Relaxed point defects in Ba3Sc2Zn2As2O5 (I4/mmm)

Each is one defect in a periodic cell, named by the atoms that it adds and removes. Nearby atoms may have rearranged, and its site needn't be the most stable one. Unless it was free, the lattice is the bulk crystal's, which may come from another functional.

O in place of one Ba atom (As18Ba26O46Sc18Zn18, charge -4), relaxed in r2SCAN:
126
Lattice="12.5574 0 0 0 12.5574 0 6.2787 6.2787 14.2506" pbc="T T T"
Sc 4.31 4.55 1.563
Sc 8.326 4.233 1.929
Sc 4.252 8.312 1.908
Sc 8.347 8.33 1.945
Sc 12.571 4.196 1.954
Sc 12.524 8.397 1.984
Sc 4.206 12.505 1.98
Sc 8.394 12.542 1.981
Sc 12.567 12.556 1.977
O 2.144 4.266 2.063
O 8.38 2.092 2.232
O 12.587 2.106 2.232
O 6.287 4.186 2.243
O 12.537 6.292 2.234
O 2.068 8.374 2.184
O 2.076 12.503 2.223
O 6.326 12.496 2.208
O 10.481 4.178 2.291
O 8.459 6.279 2.307
O 6.315 8.436 2.305
O 10.463 8.378 2.312
O 8.416 10.457 2.263
O 12.535 10.468 2.277
O 10.482 12.572 2.298
O 4.206 1.898 2.412
O 4.2 10.415 2.384
O 4.184 6.395 2.635
Ba 6.24 2.128 3.891
Ba 10.46 2.119 3.933
Ba 2.182 2.16 3.855
Ba 2.1 6.275 3.949
Ba 6.313 6.279 3.928
Ba 2.116 10.43 3.933
Ba 10.481 6.268 3.961
Ba 6.294 10.456 3.964
Ba 10.455 10.461 3.967
As 8.361 4.19 5.638
As 12.588 4.19 5.62
As 12.578 8.368 5.629
As 8.36 12.569 5.613
As 12.597 12.573 5.58
As 4.207 4.21 5.71
As 4.208 8.378 5.704
As 8.371 8.369 5.654
As 4.195 12.559 5.661
Zn 10.464 4.185 7.086
Zn 14.661 4.191 7.129
Zn 8.37 6.283 7.129
Zn 12.562 6.281 7.119
Zn 10.469 8.373 7.118
Zn 14.66 8.373 7.132
Zn 4.193 10.475 7.135
Zn 8.394 10.472 7.108
Zn 12.582 10.477 7.071
Zn 6.285 12.558 7.124
Zn 10.492 12.581 7.059
Zn 14.651 12.552 7.113
Zn 8.376 14.649 7.093
Zn 12.587 14.645 7.067
Zn 4.191 14.66 7.129
Zn 6.295 4.198 7.152
Zn 4.205 6.298 7.177
Zn 6.301 8.377 7.167
As 10.492 10.486 8.525
As 10.483 14.657 8.528
As 10.47 6.272 8.574
As 14.638 6.29 8.619
As 6.311 10.471 8.615
As 14.643 10.465 8.593
As 6.299 14.648 8.606
As 14.65 14.643 8.582
As 6.314 6.294 8.652
Ba 12.515 8.404 10.349
Ba 16.741 8.399 10.299
Ba 8.376 12.557 10.281
Ba 12.585 12.56 10.302
Ba 16.758 12.552 10.267
Ba 8.396 16.705 10.293
Ba 12.57 16.728 10.27
Ba 16.734 16.733 10.268
Ba 8.464 8.439 10.379
O 10.461 12.674 11.592
O 10.481 8.176 11.82
O 10.476 16.695 11.847
O 16.759 6.292 11.93
O 16.759 10.46 11.937
O 14.739 12.558 11.919
O 12.593 14.712 11.93
O 16.742 14.654 11.923
O 8.355 6.224 12.008
O 12.606 6.216 12.021
O 6.307 8.384 11.995
O 14.658 8.37 11.999
O 12.568 10.468 11.99
O 6.254 12.57 11.996
O 8.347 14.654 12.048
O 6.256 16.747 11.95
O 14.692 16.736 11.969
O 8.421 10.548 12.17
Sc 6.247 14.676 12.246
Sc 10.486 6.226 12.252
Sc 6.287 6.278 12.255
Sc 14.673 6.263 12.256
Sc 6.291 10.474 12.274
Sc 14.605 10.512 12.303
Sc 10.531 14.591 12.323
Sc 14.625 14.609 12.285
Sc 10.589 10.829 12.664
Ba 8.421 8.344 14.237
Ba 12.626 8.286 14.24
Ba 16.74 8.395 14.237
O 10.553 9.568 14.239
O 14.843 10.391 14.241
O 18.708 10.486 14.239
O 10.542 12.062 14.238
Ba 16.663 12.549 14.244
Ba 8.122 12.668 14.239
O 14.804 14.747 14.241
O 18.724 14.719 14.24
O 10.43 15.023 14.241
Ba 8.387 16.734 14.24
Ba 12.586 16.691 14.239
Ba 16.729 16.742 14.241
O 10.476 18.714 14.241
O 14.758 18.789 14.244
O 18.777 18.803 14.241

O in place of one Zn atom (As18Ba27O46Sc18Zn17, charge +2), relaxed in r2SCAN:
126
Lattice="12.5574 0 0 0 12.5574 0 6.2787 6.2787 14.2506" pbc="T T T"
Ba 6.282 6.269 0.015
Ba 10.463 6.276 0
O 0.005 8.373 -0.001
O 4.167 8.37 0.013
O 8.394 8.373 0.011
Ba 6.282 10.475 0.014
Ba 10.463 10.466 -0.001
Sc 12.56 4.179 1.949
Sc 12.56 12.565 1.947
Sc 4.183 4.19 1.98
Sc 8.38 4.19 1.98
Sc 4.181 8.372 1.994
Sc 8.381 8.373 1.992
Sc 12.56 8.373 1.985
Sc 4.183 12.554 1.979
Sc 8.38 12.554 1.98
O 4.188 2.094 2.235
O 8.376 2.094 2.237
O 12.562 2.093 2.247
O 6.281 4.194 2.227
O 6.281 8.373 2.231
O 6.282 12.55 2.227
O 2.083 4.189 2.275
O 10.48 4.19 2.274
O 4.174 6.282 2.257
O 8.388 6.283 2.258
O 12.563 6.272 2.29
O 2.087 8.372 2.279
O 10.475 8.373 2.275
O 4.175 10.463 2.257
O 8.388 10.463 2.261
O 12.562 10.474 2.293
O 2.083 12.555 2.275
O 10.481 12.555 2.276
Ba 2.107 2.094 3.94
Ba 6.276 2.095 3.921
Ba 10.457 2.095 3.935
Ba 6.274 6.29 3.943
Ba 10.468 6.284 3.95
Ba 6.275 10.455 3.945
Ba 2.097 6.283 3.958
Ba 2.1 10.464 3.955
Ba 10.468 10.464 3.951
As 4.199 4.208 5.607
As 8.346 4.215 5.6
As 4.186 8.372 5.641
As 8.372 8.372 5.64
As 4.206 12.538 5.609
As 8.35 12.535 5.6
As 12.556 8.379 5.711
As 12.548 3.984 5.923
As 12.551 12.781 5.94
Zn 4.203 14.657 6.985
Zn 8.356 14.655 6.955
Zn 6.275 4.227 7.096
Zn 10.35 4.294 7.124
Zn 14.738 4.281 7.126
Zn 4.207 6.297 7.125
Zn 8.35 6.302 7.126
Zn 6.28 8.368 7.124
Zn 10.424 8.369 7.143
Zn 14.679 8.372 7.141
Zn 4.218 10.441 7.12
Zn 8.351 10.44 7.123
Zn 10.346 12.442 7.127
Zn 6.278 12.531 7.1
Zn 14.751 12.455 7.125
O 12.523 14.626 7.122
Zn 12.551 6.297 7.279
Zn 12.555 10.45 7.289
As 10.684 14.648 8.303
As 14.474 14.645 8.343
As 6.29 14.653 8.534
As 6.278 6.278 8.609
As 10.439 6.3 8.645
As 14.672 6.298 8.639
As 10.439 10.438 8.645
As 14.678 10.441 8.639
As 6.282 10.465 8.606
Ba 8.361 8.37 10.306
Ba 12.56 8.369 10.329
Ba 16.753 8.371 10.302
Ba 12.562 12.548 10.308
Ba 8.37 12.556 10.295
Ba 16.75 12.555 10.292
Ba 8.371 16.742 10.295
Ba 12.561 16.749 10.308
Ba 16.747 16.74 10.292
O 8.37 6.263 11.989
O 12.559 6.274 12.009
O 16.747 6.263 11.988
O 6.277 8.369 12.015
O 10.458 8.37 12.02
O 14.658 8.369 12.021
O 8.371 10.477 11.989
O 12.559 10.465 12.008
O 16.747 10.477 11.991
O 6.28 12.564 11.971
O 10.463 12.568 11.969
O 14.656 12.568 11.973
O 8.382 14.649 11.955
O 12.56 14.649 11.999
O 16.739 14.649 11.96
O 6.28 16.733 11.97
O 10.464 16.728 11.971
O 14.656 16.729 11.974
Sc 6.28 6.27 12.254
Sc 10.463 6.271 12.267
Sc 14.656 6.271 12.268
Sc 6.28 10.47 12.255
Sc 10.463 10.469 12.267
Sc 14.655 10.469 12.267
Sc 6.282 14.649 12.263
Sc 10.474 14.649 12.299
Sc 14.646 14.649 12.297
Ba 8.384 8.371 14.231
Ba 12.561 8.372 14.249
Ba 16.735 8.371 14.233
O 6.281 10.484 14.235
O 10.447 10.485 14.249
O 14.672 10.484 14.249
Ba 8.376 12.553 14.249
Ba 8.377 16.746 14.248
O 6.28 18.814 14.234
O 10.446 18.815 14.248
O 14.674 18.815 14.249

O in place of one Zn atom (As18Ba27O46Sc18Zn17, charge -2), loosely relaxed in r2SCAN:
126
Lattice="12.5574 0 0 0 12.5574 0 6.2787 6.2787 14.2506" pbc="T T T"
O 0.015 0.036 0.018
O 8.375 0.015 0.017
Ba 2.108 2.105 0.012
Ba 6.302 2.11 0.005
Ba 10.482 2.104 0.037
O 0.031 4.186 0.01
O 8.364 4.203 0.004
Ba 2.097 6.307 0.003
Ba 10.477 6.295 0.011
O 8.381 8.4 0.012
O 12.559 8.381 0.014
Ba 10.489 10.486 0.044
Sc 4.207 4.206 1.974
Sc 8.382 4.202 1.99
Sc 12.571 4.203 2.003
Sc 4.222 8.373 1.96
Sc 8.396 8.399 2.002
Sc 12.56 8.389 1.994
Sc 4.209 12.578 1.963
Sc 8.383 12.573 2.001
Sc 12.598 12.568 2.013
O 4.209 2.112 2.231
O 2.118 4.215 2.229
O 10.475 4.22 2.207
O 4.216 6.292 2.246
O 12.575 6.296 2.235
O 2.122 8.357 2.214
O 4.222 10.474 2.205
O 12.58 10.472 2.216
O 2.135 12.567 2.199
O 8.381 2.111 2.252
O 12.582 2.111 2.26
O 6.292 4.205 2.255
O 8.381 6.297 2.255
O 6.299 8.381 2.26
O 10.48 8.389 2.26
O 8.39 10.488 2.279
O 6.293 12.577 2.266
O 10.484 12.574 2.261
Ba 2.156 10.404 3.899
Ba 2.12 2.134 3.972
Ba 6.269 2.117 3.984
Ba 10.476 2.115 4.006
Ba 2.106 6.272 3.988
Ba 6.295 6.283 3.986
Ba 10.486 6.289 3.985
Ba 6.276 10.484 3.973
Ba 10.497 10.552 4.065
As 12.88 12.382 5.505
As 12.567 4.182 5.604
As 12.594 8.34 5.622
O 11.102 12.786 5.626
As 4.178 4.174 5.692
As 8.393 4.185 5.68
As 4.198 8.381 5.674
As 8.383 8.39 5.655
As 4.052 12.57 5.695
As 8.164 12.599 5.716
Zn 12.577 6.24 7.033
Zn 10.609 4.04 7.133
Zn 14.516 4.059 7.138
Zn 6.285 4.182 7.138
Zn 4.172 6.254 7.147
Zn 8.418 6.272 7.131
Zn 6.293 8.382 7.143
Zn 10.514 8.368 7.106
Zn 12.716 10.436 7.062
Zn 8.375 10.507 7.124
Zn 6.146 12.596 7.134
Zn 14.658 8.378 7.153
Zn 4.174 10.498 7.153
Zn 4.162 14.679 7.234
Zn 8.351 14.693 7.244
Zn 10.225 12.707 7.33
Zn 14.542 12.759 7.253
As 10.574 10.513 8.504
As 6.296 6.291 8.608
As 10.503 6.283 8.58
As 14.645 6.284 8.591
As 6.305 10.48 8.619
As 14.701 10.493 8.648
As 6.265 14.674 8.663
As 10.411 14.699 8.738
As 14.711 14.709 8.724
Ba 8.4 8.39 10.273
Ba 12.581 8.385 10.274
Ba 16.754 8.378 10.291
Ba 8.369 12.581 10.309
Ba 12.575 12.599 10.255
Ba 16.753 12.58 10.304
Ba 8.374 16.77 10.294
Ba 12.574 16.752 10.266
Ba 16.755 16.771 10.303
O 8.387 6.311 12.019
O 12.575 6.297 12.004
O 16.757 6.307 12.033
O 6.299 8.386 12.008
O 10.483 8.394 11.987
O 14.657 8.384 12.026
O 8.388 10.472 12
O 12.571 10.484 11.999
O 16.757 10.469 12.034
O 6.287 12.57 12.031
O 10.477 12.571 11.993
O 14.662 12.574 12.03
O 8.374 14.669 12.049
O 12.573 14.671 12.014
O 16.761 14.673 12.045
O 6.292 16.766 12.039
O 10.475 16.765 12.016
O 14.659 16.767 12.027
Sc 10.475 14.665 12.242
Sc 6.293 6.3 12.289
Sc 10.485 6.299 12.254
Sc 14.664 6.293 12.282
Sc 6.292 10.474 12.276
Sc 10.485 10.487 12.26
Sc 14.661 10.48 12.264
Sc 6.284 14.67 12.285
Sc 14.672 14.674 12.263
O 10.506 6.312 14.236
O 10.49 10.482 14.243
Ba 12.587 12.585 14.221
O 10.501 14.648 14.235
Ba 8.384 16.754 14.239
Ba 12.57 16.752 14.238

O in place of one Zn atom (As18Ba27O46Sc18Zn17, charge +1, atomic moments summing to 0.6 μB), relaxed in r2SCAN:
126
Lattice="12.5574 0 0 0 12.5574 0 6.2787 6.2787 14.2506" pbc="T T T"
Ba 2.099 2.103 0.023
Ba 6.287 2.102 0.008
Ba 10.464 2.103 0.013
O 0.013 4.195 0.021
O 4.179 4.202 0.007
O 8.379 4.197 0.01
Ba 2.092 6.27 0.035
Ba 6.292 6.268 0.019
Ba 10.47 6.289 0.007
O 4.178 8.384 0.02
Ba 2.098 10.485 0.024
Ba 6.294 10.482 0.012
O 4.18 12.54 0.008
O 0.011 12.552 0.009
O 8.377 12.551 0.005
Sc 4.182 4.196 1.995
Sc 8.378 4.196 1.994
Sc 12.561 4.207 2.005
Sc 4.187 8.382 2
Sc 8.366 8.381 1.967
Sc 12.569 8.395 1.975
Sc 4.185 12.573 1.994
Sc 8.374 12.571 1.986
Sc 12.555 12.574 1.983
O 6.278 4.198 2.247
O 8.365 6.295 2.24
O 12.571 6.31 2.237
O 6.278 8.381 2.248
O 10.469 8.392 2.218
O 8.365 10.473 2.24
O 4.173 2.105 2.267
O 8.369 2.104 2.25
O 12.564 2.107 2.277
O 2.095 4.203 2.273
O 10.468 4.208 2.259
O 4.186 6.292 2.253
O 2.096 8.4 2.281
O 4.181 10.479 2.266
O 12.566 10.489 2.279
O 2.089 12.577 2.281
O 6.277 12.57 2.25
O 10.467 12.573 2.257
Ba 10.468 6.321 3.943
Ba 10.446 10.47 3.926
Ba 2.07 2.121 4.002
Ba 6.275 2.109 3.956
Ba 10.484 2.122 3.97
Ba 2.099 6.313 3.979
Ba 6.271 6.292 3.964
Ba 2.109 10.492 3.96
Ba 6.27 10.462 3.955
As 8.362 4.222 5.621
As 8.366 8.374 5.647
As 8.351 12.535 5.619
As 4.182 4.196 5.659
As 12.561 4.361 5.653
As 4.18 8.387 5.654
As 12.555 8.517 5.684
As 4.187 12.57 5.665
As 12.5 12.568 5.83
O 11.853 14.274 6.365
Zn 8.444 14.662 7.023
Zn 14.569 4.107 7.135
Zn 6.286 4.195 7.116
Zn 10.504 4.292 7.053
Zn 4.172 6.268 7.126
Zn 8.368 6.288 7.136
Zn 12.59 6.374 7.118
Zn 10.45 8.339 7.134
Zn 6.253 8.352 7.133
Zn 8.298 10.394 7.134
Zn 4.177 10.474 7.123
Zn 6.278 12.547 7.136
Zn 4.238 14.664 7.128
Zn 14.669 8.368 7.167
Zn 10.266 12.231 7.18
Zn 14.647 12.582 7.202
Zn 12.535 10.444 7.301
As 10.906 14.535 8.004
As 6.283 6.275 8.61
As 10.473 6.265 8.618
As 14.665 6.265 8.612
As 6.267 10.459 8.621
As 6.41 14.649 8.579
As 14.725 14.633 8.579
As 10.422 10.347 8.713
As 14.67 10.454 8.654
Ba 8.35 8.341 10.325
Ba 12.577 8.346 10.328
Ba 16.753 8.361 10.312
Ba 8.374 12.538 10.319
Ba 12.588 12.546 10.305
Ba 16.769 12.564 10.305
Ba 12.588 16.732 10.261
Ba 16.761 16.735 10.281
Ba 8.383 16.76 10.297
O 8.407 14.654 11.932
O 10.479 16.724 11.948
O 8.378 6.256 12.012
O 12.565 6.261 12.016
O 16.752 6.266 12.015
O 6.28 8.368 12.031
O 10.466 8.362 12.027
O 14.663 8.367 12.027
O 8.374 10.466 12.011
O 12.564 10.459 12.02
O 16.754 10.467 12.021
O 6.303 12.559 12.007
O 10.474 12.568 11.96
O 14.663 12.556 12.001
O 12.556 14.649 11.964
O 16.766 14.653 12.023
O 6.301 16.743 11.982
O 14.659 16.739 11.987
Sc 6.28 6.276 12.28
Sc 10.475 6.271 12.276
Sc 14.661 6.273 12.274
Sc 6.283 10.461 12.292
Sc 10.471 10.459 12.274
Sc 14.662 10.464 12.278
Sc 10.481 14.65 12.312
Sc 14.658 14.65 12.257
Sc 6.303 14.658 12.266
O 6.332 14.682 14.244
O 14.636 14.66 14.238
Ba 16.74 16.744 14.242

O in place of one Zn atom (As18Ba27O46Sc18Zn17, charge -1, atomic moments summing to 0.6 μB), loosely relaxed in r2SCAN:
126
Lattice="12.5574 0 0 0 12.5574 0 6.2787 6.2787 14.2506" pbc="T T T"
O 0.014 0.033 0.014
O 8.373 0.013 0.014
Ba 2.11 2.109 0.004
Ba 10.48 2.111 0.031
O 0.032 4.186 0.011
O 8.366 4.204 0.001
Ba 2.098 6.302 0.009
Ba 10.476 6.289 0.017
O 8.382 8.401 0.01
O 12.557 8.388 0.013
Ba 10.483 10.486 0.037
Sc 4.207 4.207 1.974
Sc 8.383 4.206 1.983
Sc 12.571 4.205 1.998
Sc 4.223 8.368 1.954
Sc 8.391 8.398 1.997
Sc 12.559 8.389 1.991
Sc 4.207 12.58 1.961
Sc 8.381 12.579 1.995
Sc 12.593 12.57 2
O 4.204 2.112 2.243
O 2.115 4.215 2.243
O 10.476 4.225 2.214
O 4.215 6.291 2.246
O 12.575 6.299 2.241
O 2.12 8.364 2.212
O 4.225 10.474 2.198
O 12.58 10.476 2.233
O 2.13 12.566 2.206
O 8.377 2.115 2.254
O 12.579 2.11 2.278
O 6.292 4.204 2.256
O 8.382 6.299 2.255
O 6.298 8.384 2.256
O 10.478 8.392 2.261
O 8.385 10.49 2.28
O 6.291 12.578 2.267
O 10.483 12.574 2.263
Ba 2.171 10.401 3.879
Ba 2.122 2.131 3.961
Ba 6.268 2.117 3.976
Ba 10.461 2.119 3.994
Ba 2.112 6.293 3.967
Ba 6.291 6.291 3.972
Ba 10.483 6.299 3.972
Ba 6.27 10.479 3.965
Ba 10.481 10.541 4.031
As 12.9 12.354 5.537
As 12.563 4.23 5.627
As 12.585 8.376 5.642
O 11.145 12.773 5.636
As 4.183 4.185 5.682
As 8.386 4.197 5.681
As 4.202 8.375 5.672
As 8.379 8.396 5.655
As 4.072 12.567 5.698
As 8.159 12.602 5.713
Zn 10.581 4.074 7.134
Zn 14.527 4.068 7.128
Zn 6.284 4.188 7.135
Zn 4.176 6.254 7.142
Zn 8.407 6.277 7.129
Zn 12.571 6.265 7.078
Zn 6.292 8.377 7.14
Zn 10.484 8.375 7.114
Zn 14.668 8.371 7.143
Zn 12.703 10.431 7.138
Zn 4.193 10.479 7.149
Zn 8.366 10.508 7.119
Zn 6.161 12.582 7.164
Zn 4.172 14.675 7.2
Zn 8.343 14.696 7.218
Zn 10.216 12.69 7.327
Zn 14.611 12.689 7.298
As 10.554 10.507 8.522
As 6.295 6.292 8.611
As 10.489 6.289 8.589
As 14.654 6.282 8.594
As 6.302 10.471 8.631
As 14.719 10.468 8.672
As 6.258 14.673 8.653
As 10.407 14.698 8.694
As 14.708 14.694 8.686
Ba 8.396 8.389 10.285
Ba 12.583 8.382 10.288
Ba 16.761 8.374 10.306
Ba 8.363 12.584 10.314
Ba 12.571 12.596 10.269
Ba 16.763 12.58 10.32
Ba 12.567 16.749 10.27
Ba 8.37 16.764 10.29
Ba 16.758 16.767 10.307
O 8.388 6.305 12.018
O 12.574 6.294 11.994
O 16.756 6.302 12.03
O 6.299 8.386 12.006
O 10.484 8.394 11.984
O 14.659 8.384 12.022
O 8.39 10.475 11.998
O 12.572 10.485 11.993
O 16.76 10.47 12.033
O 6.289 12.571 12.033
O 10.475 12.57 11.987
O 14.664 12.575 12.021
O 8.374 14.672 12.045
O 12.572 14.67 12.004
O 16.758 14.673 12.036
O 6.293 16.766 12.031
O 10.471 16.765 12.012
O 14.66 16.764 12.012
Sc 10.475 14.664 12.242
Sc 6.293 6.302 12.286
Sc 10.487 6.3 12.257
Sc 14.661 6.293 12.28
Sc 6.295 10.473 12.281
Sc 10.486 10.486 12.265
Sc 14.663 10.479 12.265
Sc 6.283 14.671 12.285
Sc 14.669 14.673 12.267
O 10.507 6.315 14.236
Ba 12.582 8.394 14.249
O 10.489 10.481 14.245
Ba 12.588 12.577 14.227
O 10.501 14.646 14.231
Ba 8.39 16.755 14.231
Ba 12.57 16.755 14.231

O in place of one Sc atom (As18Ba27O46Sc17Zn18, charge -3), loosely relaxed in r2SCAN:
126
Lattice="12.5574 0 0 0 12.5574 0 6.2787 6.2787 14.2506" pbc="T T T"
O 12.556 8.388 0.025
Ba 1.919 1.919 0.159
Ba 10.637 1.918 0.16
Ba 1.971 10.679 0.155
Ba 10.583 10.678 0.154
Sc 4.187 8.369 1.949
Sc 8.368 8.369 1.95
Sc 4.306 12.573 1.919
Sc 8.251 12.572 1.919
Sc 4.172 4.188 1.962
Sc 8.384 4.187 1.961
Sc 12.557 4.245 1.962
Sc 12.556 8.312 2.008
O 12.554 10.397 2.147
O 2.372 12.548 2.101
O 10.185 12.547 2.1
O 4.25 2.133 2.204
O 8.308 2.132 2.202
O 12.559 2.295 2.159
O 2.107 4.229 2.247
O 6.278 4.234 2.232
O 10.449 4.228 2.247
O 6.278 8.32 2.242
O 4.284 10.433 2.174
O 8.274 10.433 2.172
O 4.181 6.285 2.277
O 8.376 6.285 2.279
O 12.557 6.32 2.337
O 2.103 8.369 2.253
O 10.452 8.367 2.252
O 6.279 12.569 2.501
O 12.556 11.45 3.229
Ba 1.971 1.916 3.772
Ba 10.588 1.916 3.77
Ba 6.278 6.276 3.941
Ba 2.157 10.548 3.908
Ba 10.399 10.544 3.908
Ba 6.279 2.136 3.967
Ba 2.118 6.276 3.969
Ba 10.439 6.275 3.969
Ba 6.279 10.435 3.961
As 4.165 4.169 5.64
As 8.39 4.171 5.641
As 12.557 4.169 5.648
As 12.56 8.411 5.636
As 4.194 8.374 5.666
As 8.371 8.371 5.665
As 4.188 12.572 5.682
As 8.378 12.571 5.686
As 12.56 12.603 5.814
Zn 6.277 4.184 7.118
Zn 10.468 4.173 7.119
Zn 14.644 4.173 7.115
Zn 4.18 6.27 7.12
Zn 8.366 6.271 7.121
Zn 12.549 6.28 7.089
Zn 6.285 8.372 7.134
Zn 10.473 8.384 7.123
Zn 14.65 8.382 7.12
Zn 4.188 10.477 7.136
Zn 8.375 10.475 7.135
Zn 6.286 12.563 7.132
Zn 4.181 14.661 7.131
Zn 8.38 14.663 7.133
Zn 12.562 10.485 7.152
Zn 10.455 12.58 7.198
Zn 14.668 12.578 7.189
Zn 12.567 14.673 7.189
As 6.274 6.277 8.609
As 10.457 6.284 8.591
As 14.646 6.285 8.588
As 6.279 10.462 8.617
As 10.447 10.457 8.637
As 14.665 10.457 8.634
As 6.278 14.668 8.608
As 10.441 14.681 8.661
As 14.677 14.68 8.66
Ba 12.556 8.403 10.25
Ba 8.375 8.384 10.309
Ba 16.736 8.384 10.308
Ba 8.357 12.575 10.275
Ba 12.556 12.567 10.286
Ba 16.754 12.575 10.274
Ba 8.376 16.749 10.311
Ba 12.556 16.739 10.256
Ba 16.734 16.75 10.311
O 12.556 6.296 11.831
O 6.276 16.732 11.935
O 8.408 6.291 11.974
O 16.704 6.291 11.977
O 6.276 8.406 11.956
O 10.488 8.394 11.958
O 14.622 8.395 11.958
O 8.365 10.501 11.957
O 12.555 10.485 12.002
O 16.745 10.5 11.957
O 6.275 12.584 11.985
O 10.452 12.567 11.954
O 14.657 12.568 11.955
O 8.363 14.642 11.978
O 16.747 14.643 11.979
O 12.555 14.653 11.995
O 10.489 16.747 11.974
O 14.622 16.748 11.977
Sc 6.278 6.286 12.195
Sc 10.495 6.295 12.229
Sc 14.617 6.295 12.231
Sc 6.276 10.478 12.26
Sc 10.438 10.469 12.254
Sc 14.672 10.469 12.254
Sc 6.277 14.681 12.291
Sc 10.443 14.667 12.251
Sc 14.668 14.668 12.253
O 6.279 6.281 14.079
O 10.68 6.297 14.182
O 14.428 6.298 14.184
Ba 12.556 8.452 14.186
O 10.468 10.537 14.227
O 14.643 10.537 14.227
O 6.276 10.567 14.223
Ba 8.389 12.567 14.218
Ba 12.555 12.555 14.231
Ba 16.722 12.566 14.219
O 10.479 14.585 14.223
O 14.63 14.585 14.224
Ba 12.556 16.691 14.194

As in place of one O atom (As19Ba27O44Sc18Zn18, charge -1), loosely relaxed in r2SCAN:
126
Lattice="12.5574 0 0 0 12.5574 0 6.2787 6.2787 14.2506" pbc="T T T"
O 8.46 0 0
Ba 2.177 2.177 0.004
O 4.262 4.264 0
Ba 2.059 6.278 -0.001
O 4.262 8.295 -0.001
O -0.001 8.462 0
Ba 2.175 10.382 0.004
Sc 12.556 4.149 1.999
Sc 4.206 4.207 1.982
Sc 8.35 4.208 1.98
Sc 4.206 8.352 1.981
Sc 8.35 8.351 1.979
Sc 12.556 8.409 2.001
Sc 4.148 12.558 2
Sc 8.408 12.558 2
O 4.204 2.109 2.218
O 8.355 2.11 2.217
O 2.108 4.204 2.217
O 10.448 4.205 2.216
O 12.559 6.281 2.224
O 2.108 8.356 2.218
O 10.448 8.355 2.218
O 4.204 10.45 2.218
O 8.354 10.45 2.217
O 6.279 12.56 2.224
O 6.278 4.199 2.301
O 4.198 6.28 2.301
O 8.361 6.28 2.301
O 6.279 8.361 2.3
Sc 12.554 12.555 2.4
O 12.557 2.149 2.54
O 12.557 10.412 2.546
O 2.148 12.558 2.54
O 10.409 12.558 2.546
Ba 6.278 2.092 3.95
Ba 2.089 6.278 3.949
Ba 10.47 6.278 3.95
Ba 6.278 10.471 3.949
Ba 2.143 2.147 4.025
Ba 10.412 2.148 4.027
Ba 6.278 6.279 3.998
Ba 2.146 10.415 4.027
Ba 10.409 10.413 4.027
As 12.556 8.355 5.645
As 8.354 12.557 5.644
As 12.553 12.555 5.626
As 4.199 4.201 5.666
As 8.368 4.203 5.666
As 12.558 4.2 5.651
As 4.201 8.37 5.668
As 8.364 8.366 5.661
As 4.198 12.559 5.652
Zn 6.286 4.191 7.14
Zn 10.476 4.194 7.132
Zn 14.644 4.191 7.124
Zn 4.191 6.287 7.141
Zn 8.373 6.287 7.142
Zn 12.555 6.28 7.126
Zn 6.286 8.373 7.143
Zn 10.474 8.361 7.124
Zn 14.641 8.358 7.117
Zn 4.194 10.477 7.134
Zn 8.361 10.476 7.124
Zn 12.548 10.464 7.103
Zn 10.462 12.549 7.103
Zn 14.642 12.548 7.104
Zn 6.28 12.555 7.125
Zn 4.191 14.646 7.124
Zn 8.36 14.643 7.115
Zn 12.547 14.644 7.104
As 6.281 6.28 8.618
As 10.479 6.28 8.602
As 14.637 6.277 8.597
As 6.279 10.48 8.603
As 10.471 10.472 8.586
As 14.632 10.468 8.58
As 6.278 14.638 8.595
As 10.467 14.633 8.58
As 14.633 14.634 8.576
Ba 8.426 8.428 10.221
Ba 16.689 8.422 10.223
Ba 12.553 12.556 10.25
Ba 8.425 16.687 10.22
Ba 16.688 16.691 10.222
Ba 12.554 8.366 10.299
Ba 8.365 12.557 10.298
Ba 16.746 12.557 10.298
Ba 12.555 16.747 10.297
O 8.423 6.279 11.701
O 16.685 6.278 11.705
O 6.278 8.427 11.702
O 6.277 16.689 11.703
Sc 6.281 6.278 11.848
O 12.555 10.475 11.948
O 10.472 12.557 11.949
O 14.635 12.557 11.945
O 12.555 14.639 11.947
O 12.554 6.277 12.024
O 10.478 8.387 12.03
O 14.629 8.387 12.031
O 8.385 10.484 12.03
O 16.725 10.482 12.031
O 6.275 12.558 12.024
O 8.385 14.632 12.031
O 16.726 14.634 12.031
O 10.478 16.727 12.031
O 14.629 16.727 12.032
Sc 10.426 6.279 12.248
Sc 14.688 6.279 12.249
Sc 6.277 10.427 12.247
Sc 6.277 14.689 12.249
Sc 10.483 10.485 12.269
Sc 14.628 10.485 12.267
Sc 10.483 14.63 12.267
Sc 14.627 14.629 12.266
O 10.373 6.279 14.249
As 18.833 6.278 14.248
Ba 12.556 8.339 14.249
Ba 16.657 8.457 14.247
O 6.278 10.375 14.249
O 14.57 10.544 14.249
Ba 12.555 12.558 14.248
Ba 16.775 12.557 14.248
O 14.571 14.572 14.248
Ba 16.657 16.658 14.247
Ba 12.556 16.777 14.248
